Relaxed structures from a DFT study of these cases:
- Pd (Fm-3m)
- pseudomorphic Pd on Pt(110)

They can include metastable forms and reference structures, such as a clean host or a free molecule. Learned potentials proposed many of the starting structures, and made any amorphous part.

Whole layers (PdPt11, net moment 1.5 μB), relaxed in r2SCAN+rVV10 with the first 3 atoms held:
12
Lattice="2.7759 0 0 0 3.9257 0 0 0 35.9" pbc="T T F"
Pt 0 0 2
Pt 1.388 1.963 3.388
Pt 0 0 4.776
Pt 1.389 1.963 6.175
Pt 0.002 0 7.55
Pt 1.39 1.963 8.95
Pt 0.003 0.001 10.316
Pt 1.392 1.963 11.717
Pt 0.005 0.001 13.098
Pt 1.393 1.963 14.48
Pt 0.005 0 15.92
Pd 1.394 1.963 17.169

Whole layers (PdPt11), relaxed in PBEsol with the first 3 atoms held:
12
Lattice="2.7707 0 0 0 3.9184 0 0 0 35.8332" pbc="T T F"
Pt 0 0 1.996
Pt 1.385 1.959 3.382
Pt 0 0 4.767
Pt 1.385 1.959 6.16
Pt 2.77 0 7.533
Pt 1.385 1.959 8.929
Pt 2.77 0 10.294
Pt 1.385 1.959 11.689
Pt 2.77 0 13.068
Pt 1.385 1.959 14.444
Pt 2.77 0 15.881
Pd 1.385 1.959 17.116

Whole layers (PdPt11), relaxed in rev-vdW-DF2 with the first 3 atoms held:
12
Lattice="2.7964 0 0 0 3.9547 0 0 0 36.1653" pbc="T T F"
Pt 0 0 2.015
Pt 1.398 1.977 3.413
Pt 0 0 4.811
Pt 1.398 1.977 6.219
Pt 2.796 0 7.604
Pt 1.398 1.977 9.013
Pt 2.796 0 10.39
Pt 1.398 1.977 11.799
Pt 0 0 13.19
Pt 1.398 1.977 14.581
Pt 0.001 0 16.029
Pd 1.399 1.977 17.288

Whole layers (PdPt11), relaxed in RPBE with the first 3 atoms held:
12
Lattice="2.8235 0 0 0 3.993 0 0 0 36.5153" pbc="T T F"
Pt 0 0 2.034
Pt 1.412 1.997 3.446
Pt 0 0 4.858
Pt 1.414 1.997 6.281
Pt 0.004 0 7.678
Pt 1.418 1.997 9.101
Pt 0.008 0 10.491
Pt 1.421 1.997 11.915
Pt 0.01 0 13.317
Pt 1.423 1.997 14.726
Pt 0.012 0 16.183
Pd 1.423 1.997 17.47

Whole layers (Pd2Pt11), relaxed in PBEsol with the first 3 atoms held:
13
Lattice="2.7707 0 0 0 3.9184 0 0 0 35.8332" pbc="T T F"
Pt 0 0 1.996
Pt 1.385 1.959 3.382
Pt 0 0 4.767
Pt 1.386 1.959 6.162
Pt 0.002 0 7.534
Pt 1.388 1.959 8.927
Pt 0.004 0 10.304
Pt 1.39 1.959 11.683
Pt 0.005 0 13.078
Pt 1.391 1.959 14.453
Pt 0.006 0 15.826
Pd 1.392 1.959 17.233
Pd 0.007 0 18.472

Whole layers (Pd2Pt11), relaxed in rev-vdW-DF2 with the first 3 atoms held:
13
Lattice="2.7964 0 0 0 3.9547 0 0 0 36.1653" pbc="T T F"
Pt 0 0 2.015
Pt 1.398 1.977 3.413
Pt 0 0 4.811
Pt 1.398 1.977 6.221
Pt 2.796 0 7.604
Pt 1.398 1.977 9.011
Pt 2.796 0 10.4
Pt 1.397 1.977 11.791
Pt 2.796 0 13.2
Pt 1.397 1.977 14.587
Pt 2.796 0 15.976
Pd 1.397 1.977 17.395
Pd 2.796 0 18.657

Whole layers (Pd2Pt11), relaxed in RPBE with the first 3 atoms held:
13
Lattice="2.8235 0 0 0 3.993 0 0 0 36.5153" pbc="T T F"
Pt 0 0 2.034
Pt 1.412 1.997 3.446
Pt 0 0 4.858
Pt 1.411 1.997 6.282
Pt 2.821 0 7.676
Pt 1.408 1.997 9.099
Pt 2.819 0 10.499
Pt 1.406 1.997 11.904
Pt 2.817 0 13.328
Pt 1.405 1.997 14.725
Pt 2.816 0 16.131
Pd 1.404 1.997 17.565
Pd 2.816 0 18.86

Whole layers (Pd2Pt11, net moment 3.3 μB), relaxed in r2SCAN+rVV10 with the first 3 atoms held:
13
Lattice="2.7759 0 0 0 3.9257 0 0 0 35.9" pbc="T T F"
Pt 0 0 2
Pt 1.388 1.963 3.388
Pt 0 0 4.776
Pt 1.388 1.963 6.18
Pt 2.775 0 7.551
Pt 1.387 1.963 8.952
Pt 2.775 0 10.332
Pt 1.387 1.963 11.716
Pt 2.775 0 13.119
Pt 1.387 1.963 14.495
Pt 2.775 0 15.879
Pd 1.387 1.963 17.287
Pd 2.774 0 18.541

Whole layers (Pd3Pt11), relaxed in PBEsol with the first 3 atoms held:
14
Lattice="2.7707 0 0 0 3.9184 0 0 0 35.8332" pbc="T T F"
Pt 0 0 1.996
Pt 1.385 1.959 3.382
Pt 0 0 4.767
Pt 1.385 1.959 6.161
Pt 0 0 7.537
Pt 1.385 1.959 8.926
Pt 2.77 0 10.304
Pt 1.385 1.959 11.69
Pt 2.77 0 13.073
Pt 1.385 1.959 14.461
Pt 2.77 0 15.837
Pd 1.385 1.959 17.19
Pd 2.77 0 18.608
Pd 1.384 1.959 19.833

Whole layers (Pd3Pt11), relaxed in rev-vdW-DF2 with the first 3 atoms held:
14
Lattice="2.7964 0 0 0 3.9547 0 0 0 36.1653" pbc="T T F"
Pt 0 0 2.015
Pt 1.398 1.977 3.413
Pt 0 0 4.811
Pt 1.398 1.977 6.22
Pt 0 0 7.608
Pt 1.398 1.977 9.01
Pt 0 0 10.401
Pt 1.398 1.977 11.799
Pt 0 0 13.196
Pt 1.398 1.977 14.597
Pt 2.796 0 15.986
Pd 1.398 1.977 17.355
Pd 0 0 18.784
Pd 1.398 1.977 20.037

Whole layers (Pd3Pt11), relaxed in RPBE with the first 3 atoms held:
14
Lattice="2.8235 0 0 0 3.993 0 0 0 36.5153" pbc="T T F"
Pt 0 0 2.034
Pt 1.412 1.997 3.446
Pt 0 0 4.858
Pt 1.41 1.997 6.282
Pt 2.82 0 7.681
Pt 1.407 1.996 9.098
Pt 2.816 0 10.502
Pt 1.403 1.996 11.913
Pt 2.813 0 13.325
Pt 1.4 1.996 14.74
Pt 2.81 0 16.14
Pd 1.397 1.996 17.537
Pd 2.808 0 18.988
Pd 1.396 1.996 20.278

Whole layers (Pd3Pt11, net moment 1.4 μB), relaxed in r2SCAN+rVV10 with the first 3 atoms held:
14
Lattice="2.7759 0 0 0 3.9257 0 0 0 35.9" pbc="T T F"
Pt 0 0 2
Pt 1.388 1.963 3.388
Pt 0 0 4.776
Pt 1.388 1.963 6.174
Pt 0 0 7.552
Pt 1.388 1.963 8.946
Pt 0 0 10.323
Pt 1.388 1.963 11.715
Pt 0 0 13.106
Pt 1.388 1.963 14.496
Pt 0 0 15.923
Pd 1.388 1.963 17.203
Pd 1.388 0 18.82
Pd 1.388 1.963 20.42

Whole layers (Pd3Pt11, net moment 2.3 μB), relaxed in r2SCAN+rVV10 with the first 3 atoms held:
14
Lattice="2.7759 0 0 0 3.9257 0 0 0 35.9" pbc="T T F"
Pt 0 0 2
Pt 1.388 1.963 3.388
Pt 0 0 4.776
Pt 1.388 1.963 6.175
Pt 0 0 7.55
Pt 1.388 1.963 8.945
Pt 0 0 10.322
Pt 1.388 1.963 11.718
Pt 0 0 13.099
Pt 1.388 1.963 14.538
Pt 0 0 15.842
Pd 0 1.963 17.536
Pd 1.388 0.001 18.629
Pd 1.388 1.963 20.248

Whole layers (Pd3Pt11, net moment 1.5 μB), relaxed in r2SCAN+rVV10 with the first 3 atoms held:
14
Lattice="2.7759 0 0 0 3.9257 0 0 0 35.9" pbc="T T F"
Pt 0 0 2
Pt 1.388 1.963 3.388
Pt 0 0 4.776
Pt 1.388 1.963 6.175
Pt 0 0 7.552
Pt 1.388 1.963 8.944
Pt 0 0 10.324
Pt 1.388 1.963 11.717
Pt 0 0.001 13.096
Pt 1.388 1.964 14.545
Pt 0 0.001 15.822
Pd 0 1.964 17.48
Pd 0 0.001 19.167
Pd 1.388 1.964 20.114

Whole layers (Pd3Pt11, net moment 4.1 μB), relaxed in r2SCAN+rVV10 with the first 3 atoms held:
14
Lattice="2.7759 0 0 0 3.9257 0 0 0 35.9" pbc="T T F"
Pt 0 0 2
Pt 1.388 1.963 3.388
Pt 0 0 4.776
Pt 1.388 1.963 6.179
Pt 0 0 7.556
Pt 1.388 1.963 8.951
Pt 0.001 0 10.335
Pt 1.389 1.963 11.723
Pt 0.001 0 13.114
Pt 1.389 1.963 14.51
Pt 0.001 0 15.885
Pd 1.389 1.963 17.256
Pd 0.001 0 18.67
Pd 1.389 1.963 19.915

Whole layers (PdPt11, net moment 0.5 μB), relaxed in r2SCAN+rVV10 with the first 3 atoms held:
12
Lattice="2.7759 0 0 0 3.9257 0 0 0 35.9" pbc="T T F"
Pt 0 0 2
Pt 1.388 1.963 3.388
Pt 0 0 4.776
Pt 1.388 1.963 6.177
Pt 0 0 7.551
Pt 1.388 1.963 8.956
Pt 0.001 0 10.32
Pt 1.388 1.963 11.732
Pt 0.001 0 13.104
Pt 1.388 1.963 14.471
Pd 0.001 0 15.936
Pt 1.389 1.963 17.116

Whole layers (PdPt11), relaxed in PBEsol with the first 3 atoms held:
12
Lattice="2.7707 0 0 0 3.9184 0 0 0 35.8332" pbc="T T F"
Pt 0 0 1.996
Pt 1.385 1.959 3.382
Pt 0 0 4.767
Pt 1.385 1.959 6.161
Pt 0 0 7.533
Pt 1.385 1.959 8.933
Pt 0 0 10.293
Pt 1.385 1.959 11.698
Pt 0 0 13.07
Pt 1.385 1.959 14.426
Pd 0 0 15.89
Pt 1.385 1.959 17.065

Whole layers (PdPt11), relaxed in rev-vdW-DF2 with the first 3 atoms held:
12
Lattice="2.7964 0 0 0 3.9547 0 0 0 36.1653" pbc="T T F"
Pt 0 0 2.015
Pt 1.398 1.977 3.413
Pt 0 0 4.811
Pt 1.398 1.977 6.22
Pt 0 0 7.604
Pt 1.398 1.977 9.017
Pt 0 0 10.389
Pt 1.398 1.977 11.808
Pt 0 0 13.191
Pt 1.398 1.977 14.563
Pd 0 0 16.037
Pt 1.398 1.977 17.232

Whole layers (PdPt11), relaxed in RPBE with the first 3 atoms held:
12
Lattice="2.8235 0 0 0 3.993 0 0 0 36.5153" pbc="T T F"
Pt 0 0 2.034
Pt 1.412 1.997 3.446
Pt 0 0 4.858
Pt 1.412 1.997 6.283
Pt 0.001 0 7.678
Pt 1.413 1.997 9.108
Pt 0.001 0 10.492
Pt 1.413 1.997 11.927
Pt 0.001 0 13.322
Pt 1.413 1.997 14.706
Pd 0.002 0 16.209
Pt 1.414 1.997 17.406
